Relaxed structures: Pbca HfO2(001) on Ia-3 In2O3(100)

2 cells of HfO2(001) on 1 of In2O3(100), with [010] along [001]; the film is strained by +1.8% and +0.8% in the plane and −0.8% along its normal. The learned potential PET-MAD placed the film on the substrate, for up to three pairs of terminations. DFT then relaxed up to 6 Å on each side of the interface, with the rest of the substrate held and the rest of the film rigid, and the same atoms of each slab alone.

The interface (56 Hf, 64 In and 208 O atoms), relaxed in r2SCAN+rVV10:
328
Lattice="10.1503 0 0 0 10.1503 0 0 0 53.76" pbc="T T F"
O 6.409 3.886 6.656
O 8.836 6.259 6.655
In 5.575 2.577 7.864
In 7.619 5.078 7.887
In 9.663 7.572 7.864
In 2.544 0 8.416
O 3.721 1.761 8.558
O 1.368 8.387 8.555
O 6.556 1.081 8.922
O 8.963 3.626 8.898
O 6.267 6.527 8.895
O 8.681 9.07 8.919
O 1.162 1.143 9.402
O 3.92 9.009 9.408
O 6.185 3.774 9.506
O 9.039 6.376 9.502
In 7.704 2.471 10.167
In 7.526 7.684 10.165
In 5.189 0.315 10.269
In 2.545 2.448 10.319
In 5.3 5.39 10.347
In 2.536 7.704 10.32
In 10.041 9.839 10.269
In 9.93 4.764 10.351
O 3.901 3.886 11.183
O 1.177 6.267 11.185
O 9.044 1.218 11.269
O 6.186 8.935 11.269
O 1.169 3.529 11.522
O 3.909 6.622 11.523
O 3.561 1.08 11.575
O 1.516 9.072 11.575
O 6.309 1.545 11.726
O 8.54 3.906 11.702
O 6.691 6.246 11.7
O 8.921 8.608 11.726
In 2.538 5.075 12.431
In 7.613 0.001 12.485
In 4.769 2.532 12.788
In 9.796 2.534 12.805
In 0.306 7.62 12.789
In 5.43 7.617 12.805
In 2.538 0 13.149
In 7.613 5.076 13.178
O 1.201 1.568 13.907
O 6.276 3.507 13.907
O 8.949 6.643 13.907
O 3.874 8.582 13.907
O 8.582 1.111 13.997
O 3.507 3.964 13.997
O 1.568 6.186 13.997
O 6.643 9.04 13.997
O 3.964 1.201 14.364
O 9.04 3.874 14.364
O 6.186 6.276 14.364
O 1.111 8.949 14.364
In 0 0.34 15.334
In 2.538 2.538 15.334
In 7.613 2.538 15.334
In 5.075 4.735 15.334
In 0 5.415 15.334
In 2.538 7.613 15.334
In 7.613 7.613 15.334
In 5.075 9.81 15.334
O 6.186 1.201 16.303
O 1.111 3.874 16.303
O 3.964 6.276 16.303
O 9.04 8.949 16.303
O 1.568 1.111 16.67
O 6.643 3.964 16.67
O 8.582 6.186 16.67
O 3.507 9.04 16.67
O 8.949 1.568 16.76
O 3.874 3.507 16.76
O 1.201 6.643 16.76
O 6.276 8.582 16.76
In 7.613 0 17.531
In 2.538 5.075 17.531
In 0.34 2.538 17.871
In 5.415 2.538 17.871
In 4.735 7.613 17.871
In 9.81 7.613 17.871
In 2.538 0 18.211
In 7.613 5.075 18.211
O 3.874 1.568 18.982
O 8.949 3.507 18.982
O 6.276 6.643 18.982
O 1.201 8.582 18.982
O 6.643 1.111 19.072
O 1.568 3.964 19.072
O 3.507 6.186 19.072
O 8.582 9.04 19.072
O 1.111 1.201 19.439
O 6.186 3.874 19.439
O 9.04 6.276 19.439
O 3.964 8.949 19.439
In 5.075 0.34 20.409
In 2.538 2.538 20.409
In 7.613 2.538 20.409
In 0 4.735 20.409
In 5.075 5.415 20.409
In 2.538 7.613 20.409
In 7.613 7.613 20.409
In 0 9.81 20.409
O 9.04 1.201 21.378
O 3.964 3.874 21.378
O 1.111 6.276 21.378
O 6.186 8.949 21.378
O 3.507 1.111 21.745
O 8.582 3.964 21.745
O 6.643 6.186 21.745
O 1.568 9.04 21.745
O 6.276 1.568 21.835
O 1.201 3.507 21.835
O 3.874 6.643 21.835
O 8.949 8.582 21.835
In 7.614 0.001 22.564
In 2.53 5.077 22.564
In 4.711 2.537 22.945
In 5.391 7.627 22.939
In 9.841 2.533 22.961
In 0.351 7.614 22.952
In 2.521 0.024 23.286
In 7.644 5.081 23.333
O 3.843 8.597 23.986
O 8.607 1.09 24.082
O 1.23 1.599 24.064
O 3.444 3.937 24.073
O 1.596 6.199 24.089
O 6.612 9.069 24.102
O 6.261 3.533 24.198
O 8.996 6.617 24.244
O 3.986 1.228 24.481
O 6.237 6.273 24.543
O 1.064 8.963 24.465
O 9.044 3.892 24.604
In 7.535 2.354 25.39
In 4.879 4.834 25.365
In 7.656 7.767 25.403
In 0.02 0.325 25.506
In 0.222 5.349 25.494
In 2.468 7.709 25.531
In 5.04 9.843 25.459
In 2.616 2.461 25.636
O 3.965 6.378 26.445
O 6.254 1.077 26.481
O 8.946 9.027 26.452
O 1.138 3.864 26.748
O 3.528 9.13 26.689
O 1.479 1.118 26.791
O 8.844 1.66 26.826
O 3.95 3.644 26.774
O 1.242 6.576 26.838
O 6.346 8.405 26.914
In 2.635 5.109 27.741
In 7.587 10.091 27.655
In 0.254 2.361 27.943
In 4.626 7.836 27.877
O 3.997 6.236 29.204
O 9.252 3.574 29.298
O 8.521 0.789 29.411
O 3.268 3.652 29.434
O 8.622 6.512 29.394
O 3.664 8.855 29.522
O 1.137 1.227 29.614
O 6.469 9.055 29.574
O 6.343 3.882 29.707
O 1.378 5.907 29.654
Hf 7.702 2.567 30.324
Hf 9.838 5.194 30.434
Hf 4.799 4.794 30.505
Hf 2.573 7.377 30.457
Hf 7.516 7.566 30.551
Hf 10.031 0.081 30.706
Hf 2.391 2.432 30.654
Hf 4.998 9.853 30.768
O 0.872 8.434 31.016
O 5.988 1.528 31.109
O 5.877 6.627 31.15
O 0.875 3.465 31.348
O 3.6 1.077 31.729
O 8.547 3.771 31.815
O 3.522 6.161 31.842
O 8.662 8.87 31.762
O 8.716 1.268 31.856
O 3.589 3.64 31.913
O 8.607 6.305 31.898
O 3.596 8.692 31.945
O 1.005 0.8 32.311
O 5.939 4.225 32.407
O 0.92 5.875 32.351
O 6.067 9.149 32.354
Hf 4.99 2.429 32.883
Hf 9.981 2.567 32.92
Hf 4.916 7.385 32.933
Hf 10.021 7.537 32.897
Hf 2.52 4.937 33.265
Hf 7.615 5.009 33.265
Hf 2.611 10.016 33.287
Hf 7.693 10.109 33.281
O 6.718 1.76 33.768
O 1.603 3.122 33.821
O 6.682 6.834 33.797
O 1.6 8.235 33.773
O 3.994 1.131 34.287
O 9.042 3.771 34.332
O 3.95 6.193 34.337
O 9.047 8.84 34.306
O 9.095 1.218 34.469
O 4.02 3.655 34.486
O 9.105 6.315 34.475
O 4.023 8.735 34.487
O 1.622 0.56 35.036
O 6.697 4.332 35.037
O 1.622 5.635 35.036
O 6.697 9.408 35.037
Hf 2.596 2.422 35.518
Hf 7.671 2.47 35.518
Hf 2.596 7.497 35.518
Hf 7.671 7.545 35.518
Hf 4.948 5.008 35.875
Hf 10.024 4.96 35.875
Hf 10.024 10.035 35.875
Hf 4.948 10.083 35.875
O 5.92 1.796 36.355
O 0.845 3.097 36.356
O 5.92 6.871 36.355
O 0.845 8.172 36.356
O 8.63 1.172 36.936
O 3.555 3.718 36.937
O 8.63 6.247 36.936
O 3.555 8.793 36.937
O 3.556 1.181 37.042
O 8.631 3.709 37.043
O 3.556 6.256 37.042
O 8.631 8.784 37.043
O 0.846 0.56 37.622
O 5.92 4.333 37.624
O 0.846 5.635 37.622
O 5.92 9.408 37.624
Hf 10.022 2.422 38.105
Hf 4.946 2.47 38.104
Hf 4.946 7.545 38.104
Hf 10.022 7.497 38.105
Hf 2.595 4.959 38.459
Hf 7.67 5.007 38.459
Hf 2.595 10.034 38.459
Hf 7.67 10.082 38.459
O 6.698 1.796 38.94
O 1.622 3.096 38.941
O 6.698 6.871 38.94
O 1.622 8.172 38.941
O 3.988 1.173 39.52
O 9.062 3.721 39.521
O 3.988 6.248 39.52
O 9.062 8.796 39.521
O 9.063 1.183 39.627
O 3.987 3.71 39.628
O 9.063 6.258 39.627
O 3.987 8.785 39.628
O 1.622 0.56 40.206
O 6.697 4.332 40.208
O 1.622 5.635 40.206
O 6.697 9.408 40.208
Hf 2.596 2.422 40.688
Hf 7.671 2.47 40.688
Hf 2.596 7.497 40.688
Hf 7.671 7.545 40.688
Hf 4.948 5.008 41.045
Hf 10.024 4.96 41.045
Hf 10.024 10.035 41.045
Hf 4.948 10.083 41.045
O 5.92 1.796 41.525
O 0.845 3.097 41.526
O 5.92 6.871 41.525
O 0.845 8.172 41.526
O 8.598 1.121 42.078
O 3.522 3.772 42.078
O 8.598 6.196 42.078
O 3.522 8.847 42.078
O 3.58 1.23 42.253
O 8.654 3.663 42.253
O 3.58 6.305 42.253
O 8.654 8.738 42.253
O 0.867 0.635 42.779
O 5.944 4.258 42.778
O 0.867 5.71 42.779
O 5.944 9.333 42.778
Hf 10.022 2.416 43.296
Hf 4.947 2.478 43.295
Hf 10.022 7.491 43.296
Hf 4.947 7.553 43.295
Hf 2.608 0.026 43.666
Hf 7.684 4.868 43.665
Hf 2.608 5.101 43.666
Hf 7.684 9.943 43.665
O 6.588 1.534 44.193
O 1.515 3.358 44.192
O 6.588 6.609 44.193
O 1.515 8.433 44.192
O 9.03 1.093 44.605
O 3.958 3.804 44.603
O 9.03 6.168 44.605
O 3.958 8.879 44.603
O 3.953 1.276 44.839
O 9.031 3.623 44.838
O 3.953 6.351 44.839
O 9.031 8.698 44.838
O 1.612 0.87 45.48
O 6.687 4.024 45.476
O 1.612 5.945 45.48
O 6.687 9.099 45.476
Hf 7.612 2.119 45.92
Hf 2.539 2.777 45.918
Hf 7.612 7.194 45.92
Hf 2.539 7.852 45.918
Hf 5.025 4.98 46.075
Hf 10.1 4.991 46.077
Hf 5.025 10.055 46.075
Hf 10.1 10.066 46.077
O 6.048 1.41 46.875
O 0.973 3.483 46.875
O 6.048 6.485 46.875
O 0.973 8.558 46.875
O 8.901 1.073 47.099
O 3.831 3.821 47.1
O 8.901 6.148 47.099
O 3.831 8.896 47.1

The strained slab of Pbca HfO2(001) alone (56 Hf and 112 O atoms), relaxed in r2SCAN+rVV10:
168
Lattice="10.1503 0 0 0 10.1503 0 0 0 30.72" pbc="T T F"
O 8.794 1.311 6.548
O 3.718 3.584 6.548
O 8.793 6.387 6.549
O 3.718 8.658 6.549
O 1.504 0.93 6.791
O 6.579 3.964 6.79
O 1.503 6.005 6.791
O 6.579 9.039 6.791
Hf 2.512 2.449 7.574
Hf 7.587 2.445 7.574
Hf 2.512 7.524 7.574
Hf 7.587 7.521 7.575
Hf 10.073 0.238 7.718
Hf 4.999 4.655 7.718
Hf 10.073 5.314 7.718
Hf 4.998 9.73 7.718
O 5.919 1.493 8.167
O 0.845 3.401 8.168
O 5.919 6.568 8.167
O 0.845 8.476 8.168
O 3.582 1.077 8.818
O 8.658 3.817 8.818
O 3.582 6.153 8.819
O 8.658 8.892 8.819
O 8.656 1.271 9.037
O 3.581 3.623 9.037
O 8.656 6.346 9.037
O 3.581 8.698 9.037
O 0.944 0.815 9.456
O 6.02 4.078 9.456
O 0.944 5.89 9.456
O 6.02 9.153 9.456
Hf 4.926 2.331 9.984
Hf 10.002 2.563 9.984
Hf 4.926 7.406 9.984
Hf 10.002 7.638 9.984
Hf 2.587 4.954 10.343
Hf 7.662 5.014 10.343
Hf 2.586 10.03 10.342
Hf 7.662 10.089 10.343
O 6.676 1.73 10.86
O 1.601 3.163 10.86
O 6.676 6.805 10.86
O 1.601 8.238 10.86
O 3.961 1.12 11.389
O 9.036 3.773 11.389
O 3.961 6.195 11.39
O 9.036 8.848 11.39
O 9.097 1.241 11.567
O 4.021 3.652 11.567
O 9.097 6.316 11.567
O 4.021 8.727 11.567
O 1.618 0.56 12.114
O 6.693 4.333 12.116
O 1.618 5.636 12.114
O 6.693 9.408 12.116
Hf 2.592 2.422 12.596
Hf 7.667 2.47 12.596
Hf 2.592 7.497 12.596
Hf 7.667 7.545 12.596
Hf 4.944 5.008 12.953
Hf 10.019 4.96 12.953
Hf 10.019 10.035 12.953
Hf 4.944 10.083 12.953
O 5.916 1.797 13.433
O 0.841 3.098 13.434
O 5.916 6.872 13.433
O 0.841 8.173 13.434
O 8.626 1.172 14.014
O 3.551 3.719 14.016
O 8.626 6.247 14.014
O 3.551 8.794 14.016
O 3.552 1.182 14.12
O 8.626 3.71 14.121
O 3.552 6.257 14.12
O 8.626 8.785 14.121
O 0.842 0.56 14.701
O 5.916 4.333 14.703
O 0.842 5.636 14.701
O 5.916 9.409 14.703
Hf 10.017 2.423 15.183
Hf 4.942 2.47 15.183
Hf 4.942 7.545 15.183
Hf 10.017 7.498 15.183
Hf 2.591 4.959 15.538
Hf 7.665 5.008 15.538
Hf 2.591 10.035 15.538
Hf 7.665 10.083 15.538
O 6.694 1.796 16.019
O 1.618 3.097 16.02
O 6.694 6.871 16.019
O 1.618 8.172 16.02
O 3.983 1.173 16.599
O 9.058 3.721 16.6
O 3.983 6.248 16.599
O 9.058 8.796 16.6
O 9.058 1.183 16.706
O 3.982 3.711 16.706
O 9.058 6.258 16.706
O 3.982 8.786 16.706
O 1.618 0.56 17.285
O 6.693 4.333 17.286
O 1.618 5.636 17.285
O 6.693 9.408 17.286
Hf 2.592 2.422 17.767
Hf 7.667 2.47 17.767
Hf 2.592 7.497 17.767
Hf 7.667 7.545 17.767
Hf 4.944 5.008 18.124
Hf 10.019 4.96 18.124
Hf 10.019 10.035 18.124
Hf 4.944 10.083 18.124
O 5.916 1.797 18.604
O 0.841 3.098 18.605
O 5.916 6.872 18.604
O 0.841 8.173 18.605
O 8.593 1.121 19.156
O 3.518 3.773 19.156
O 8.593 6.197 19.156
O 3.518 8.848 19.156
O 3.576 1.23 19.332
O 8.65 3.663 19.331
O 3.576 6.305 19.332
O 8.65 8.738 19.331
O 0.863 0.635 19.857
O 5.939 4.258 19.857
O 0.863 5.71 19.857
O 5.939 9.334 19.857
Hf 10.018 2.417 20.374
Hf 4.943 2.478 20.373
Hf 10.018 7.492 20.374
Hf 4.943 7.553 20.373
Hf 2.604 0.027 20.745
Hf 7.679 4.868 20.744
Hf 2.604 5.102 20.745
Hf 7.679 9.943 20.744
O 6.583 1.535 21.272
O 1.511 3.359 21.271
O 6.583 6.61 21.272
O 1.511 8.434 21.271
O 9.025 1.093 21.683
O 3.953 3.804 21.682
O 9.025 6.169 21.683
O 3.953 8.879 21.682
O 3.949 1.276 21.918
O 9.027 3.623 21.917
O 3.949 6.351 21.918
O 9.027 8.698 21.917
O 1.608 0.871 22.559
O 6.683 4.025 22.555
O 1.608 5.946 22.559
O 6.683 9.1 22.555
Hf 7.608 2.12 22.998
Hf 2.534 2.777 22.997
Hf 7.608 7.195 22.998
Hf 2.534 7.853 22.997
Hf 5.021 4.98 23.153
Hf 10.095 4.991 23.156
Hf 5.021 10.055 23.153
Hf 10.095 10.066 23.156
O 6.044 1.411 23.954
O 0.968 3.484 23.954
O 6.044 6.486 23.954
O 0.968 8.559 23.954
O 8.897 1.073 24.178
O 3.827 3.821 24.178
O 8.897 6.148 24.178
O 3.827 8.896 24.178

The interface (56 Hf, 64 In and 208 O atoms), relaxed in r2SCAN+rVV10:
328
Lattice="10.1503 0 0 0 10.1503 0 0 0 53.76" pbc="T T F"
O 9.063 6.175 6.662
In 9.81 7.582 7.871
In 8.007 5.124 8.08
In 4.911 7.549 8.189
O 1.586 8.314 8.314
In 2.464 0.05 8.403
O 6.762 7.004 8.423
O 3.758 1.6 8.767
O 9.254 3.575 8.877
O 6.848 0.972 8.962
O 3.711 6.112 8.968
O 8.887 9.05 8.959
O 6.502 4.15 9.151
O 4.015 9.008 9.269
O 1.096 1.173 9.412
O 9.12 6.37 9.541
In 7.719 2.528 9.988
In 5.231 0.528 10.103
In 2.558 7.486 10.216
In 2.567 2.405 10.334
In 5.186 5.231 10.302
In 7.685 7.775 10.265
In 10.044 4.728 10.414
In 10.078 9.917 10.387
O 3.969 3.799 11.205
O 1.167 6.225 11.224
O 6.163 8.992 11.184
O 9.011 1.278 11.276
O 6.661 6.248 11.521
O 1.588 8.976 11.469
O 3.58 1.018 11.584
O 6.303 1.668 11.644
O 1.238 3.496 11.577
O 8.538 3.937 11.647
O 3.912 6.586 11.669
O 8.939 8.676 11.801
In 7.537 0.091 12.447
In 2.576 5.068 12.456
In 4.767 2.494 12.804
In 9.784 2.545 12.802
In 0.34 7.61 12.785
In 5.429 7.638 12.753
In 7.593 5.089 13.12
In 2.547 10.12 13.11
O 1.201 1.568 13.883
O 6.276 3.507 13.883
O 8.949 6.643 13.883
O 3.874 8.582 13.883
O 8.582 1.111 13.973
O 3.507 3.964 13.973
O 1.568 6.186 13.973
O 6.643 9.04 13.973
O 3.964 1.201 14.34
O 9.04 3.874 14.34
O 6.186 6.276 14.34
O 1.111 8.949 14.34
In 0 0.34 15.31
In 2.538 2.538 15.31
In 7.613 2.538 15.31
In 5.075 4.735 15.31
In 0 5.415 15.31
In 2.538 7.613 15.31
In 7.613 7.613 15.31
In 5.075 9.81 15.31
O 6.186 1.201 16.279
O 1.111 3.874 16.279
O 3.964 6.276 16.279
O 9.04 8.949 16.279
O 1.568 1.111 16.646
O 6.643 3.964 16.646
O 8.582 6.186 16.646
O 3.507 9.04 16.646
O 8.949 1.568 16.736
O 3.874 3.507 16.736
O 1.201 6.643 16.736
O 6.276 8.582 16.736
In 7.613 0 17.507
In 2.538 5.075 17.507
In 0.34 2.538 17.847
In 5.415 2.538 17.847
In 4.735 7.613 17.847
In 9.81 7.613 17.847
In 2.538 0 18.188
In 7.613 5.075 18.188
O 6.643 1.111 19.048
O 3.874 1.568 18.958
O 8.949 3.507 18.958
O 1.568 3.964 19.048
O 3.507 6.186 19.048
O 6.276 6.643 18.958
O 1.201 8.582 18.958
O 8.582 9.04 19.048
O 1.111 1.201 19.415
O 6.186 3.874 19.415
O 9.04 6.276 19.415
O 3.964 8.949 19.415
In 5.075 0.34 20.385
In 2.538 2.538 20.385
In 7.613 2.538 20.385
In 0 4.735 20.385
In 5.075 5.415 20.385
In 2.538 7.613 20.385
In 7.613 7.613 20.385
In 0 9.81 20.385
O 9.04 1.201 21.354
O 3.964 3.874 21.354
O 1.111 6.276 21.354
O 6.186 8.949 21.354
O 3.507 1.111 21.721
O 8.582 3.964 21.721
O 6.643 6.186 21.721
O 1.568 9.04 21.721
O 6.276 1.568 21.812
O 1.201 3.507 21.812
O 3.874 6.643 21.812
O 8.949 8.582 21.812
In 7.59 0.019 22.558
In 2.56 5.065 22.589
In 4.683 2.509 22.929
In 9.836 2.546 22.906
In 0.364 7.585 22.907
In 5.379 7.65 22.922
In 7.616 5.126 23.252
In 2.616 10.082 23.27
O 1.241 1.512 23.941
O 6.225 3.585 23.885
O 1.583 6.176 24.06
O 3.856 8.532 24.06
O 6.575 9.15 24.082
O 8.558 1.188 24.173
O 3.442 3.891 24.169
O 8.943 6.657 24.186
O 1.119 8.882 24.41
O 9.05 3.89 24.505
O 6.203 6.326 24.459
O 4.039 1.182 24.555
In 0.018 0.221 25.271
In 7.453 2.606 25.279
In 5.005 4.83 25.41
In 0.14 5.381 25.369
In 7.571 7.784 25.354
In 2.514 2.397 25.527
In 2.479 7.728 25.696
In 4.965 9.678 25.67
O 8.968 9.103 26.346
O 3.821 6.193 26.401
O 6.406 1.18 26.624
O 1.065 3.842 26.569
O 6.626 4.018 26.584
O 1.117 1.187 26.685
O 1.011 6.584 26.796
O 6.328 8.481 26.848
O 3.28 9.302 26.766
O 3.814 3.405 26.973
In 2.472 5.171 27.547
In 7.645 9.911 27.677
In 5.553 2.695 27.808
In 0.413 2.462 28.069
O 8.525 1.49 28.751
O 2.119 3.742 29.274
O 1.573 1.146 29.429
O 6.617 3.641 29.447
O 1.917 6.363 29.426
O 4.652 1.563 29.536
O 9.658 3.729 29.567
O 9.644 8.624 29.646
O 6.926 9.209 29.561
O 4.733 6.472 29.689
Hf 8.223 2.605 30.418
Hf 0.838 5.014 30.444
Hf 2.943 2.345 30.478
Hf 0.594 10.003 30.527
Hf 5.623 0.127 30.603
Hf 5.705 5.006 30.576
Hf 3.235 7.3 30.643
Hf 8.201 7.846 30.716
O 9.228 5.995 31.08
O 4.038 9.184 31.06
O 4.11 4.068 31.236
O 9.247 0.869 31.301
O 6.875 1.334 31.723
O 6.853 6.384 31.711
O 1.737 3.692 31.845
O 1.725 8.743 31.753
O 1.794 1.173 31.893
O 6.85 3.836 31.922
O 1.823 6.222 31.908
O 6.792 8.924 31.962
O 4.315 1.496 32.237
O 9.293 3.334 32.277
O 4.247 6.66 32.362
O 9.258 8.429 32.366
Hf 8.24 5.07 32.825
Hf 8.181 0.048 32.925
Hf 3.1 10.041 32.898
Hf 3.109 4.917 32.952
Hf 5.848 2.522 33.243
Hf 0.727 2.441 33.251
Hf 0.783 7.503 33.267
Hf 5.867 7.573 33.285
O 9.945 0.621 33.812
O 4.862 4.29 33.8
O 9.972 5.694 33.76
O 4.848 9.361 33.773
O 7.21 1.25 34.3
O 2.147 3.677 34.336
O 7.246 6.308 34.279
O 2.15 8.755 34.299
O 2.219 1.136 34.462
O 7.288 3.78 34.474
O 2.203 6.225 34.474
O 7.28 8.861 34.491
O 4.879 1.81 35.029
O 9.954 3.113 35.028
O 4.879 6.885 35.029
O 9.954 8.188 35.028
Hf 0.778 4.974 35.51
Hf 5.853 5.022 35.51
Hf 0.778 10.049 35.51
Hf 5.853 10.098 35.51
Hf 8.206 2.437 35.867
Hf 3.13 2.485 35.867
Hf 8.206 7.513 35.867
Hf 3.13 7.56 35.867
O 9.177 0.575 36.347
O 4.102 4.349 36.346
O 9.177 5.65 36.347
O 4.102 9.424 36.346
O 1.737 1.196 36.929
O 6.812 3.725 36.928
O 1.737 6.271 36.929
O 6.812 8.8 36.928
O 6.812 1.187 37.035
O 1.738 3.734 37.034
O 6.812 6.262 37.035
O 1.738 8.809 37.034
O 4.102 1.811 37.616
O 9.178 3.113 37.614
O 4.102 6.886 37.616
O 9.178 8.188 37.614
Hf 3.128 5.023 38.096
Hf 8.204 4.975 38.096
Hf 3.128 10.098 38.096
Hf 8.204 10.05 38.096
Hf 0.777 2.437 38.451
Hf 5.851 2.485 38.451
Hf 0.777 7.512 38.451
Hf 5.851 7.56 38.451
O 9.954 0.574 38.933
O 4.88 4.348 38.932
O 9.954 5.649 38.933
O 4.88 9.424 38.932
O 7.244 1.198 39.513
O 2.17 3.725 39.512
O 7.244 6.273 39.513
O 2.17 8.801 39.512
O 2.168 1.188 39.62
O 7.245 3.736 39.619
O 2.168 6.263 39.62
O 7.245 8.811 39.619
O 4.879 1.81 40.2
O 9.954 3.113 40.198
O 4.879 6.885 40.2
O 9.954 8.188 40.198
Hf 0.778 4.974 40.68
Hf 5.853 5.022 40.68
Hf 0.778 10.049 40.68
Hf 5.853 10.098 40.68
Hf 8.206 2.437 41.037
Hf 3.13 2.485 41.037
Hf 8.206 7.513 41.037
Hf 3.13 7.56 41.037
O 9.177 0.575 41.518
O 4.102 4.349 41.517
O 9.177 5.65 41.518
O 4.102 9.424 41.517
O 1.704 1.25 42.07
O 6.779 3.674 42.07
O 1.704 6.325 42.07
O 6.779 8.749 42.07
O 6.836 1.14 42.245
O 1.762 3.783 42.245
O 6.836 6.215 42.245
O 1.762 8.858 42.245
O 4.126 1.736 42.77
O 9.199 3.188 42.77
O 4.126 6.811 42.77
O 9.199 8.263 42.77
Hf 3.129 5.03 43.287
Hf 8.204 4.969 43.288
Hf 8.204 10.044 43.288
Hf 3.129 10.106 43.287
Hf 5.866 2.345 43.657
Hf 0.79 2.579 43.658
Hf 5.866 7.42 43.657
Hf 0.79 7.654 43.658
O 9.847 0.836 44.184
O 4.77 4.087 44.185
O 9.847 5.911 44.184
O 4.77 9.162 44.185
O 2.139 1.281 44.595
O 7.211 3.646 44.596
O 2.139 6.356 44.595
O 7.211 8.721 44.596
O 7.213 1.1 44.83
O 2.135 3.828 44.831
O 7.213 6.175 44.83
O 2.135 8.903 44.831
O 4.869 1.502 45.468
O 9.944 3.423 45.472
O 4.869 6.577 45.468
O 9.944 8.498 45.472
Hf 0.721 0.255 45.91
Hf 5.794 4.672 45.911
Hf 0.721 5.33 45.91
Hf 5.794 9.747 45.911
Hf 3.207 2.457 46.066
Hf 8.281 2.468 46.069
Hf 3.207 7.533 46.066
Hf 8.281 7.543 46.069
O 9.305 0.961 46.867
O 4.23 3.963 46.867
O 9.305 6.036 46.867
O 4.23 9.038 46.867
O 2.013 1.298 47.092
O 7.083 3.625 47.091
O 2.013 6.373 47.092
O 7.083 8.701 47.091
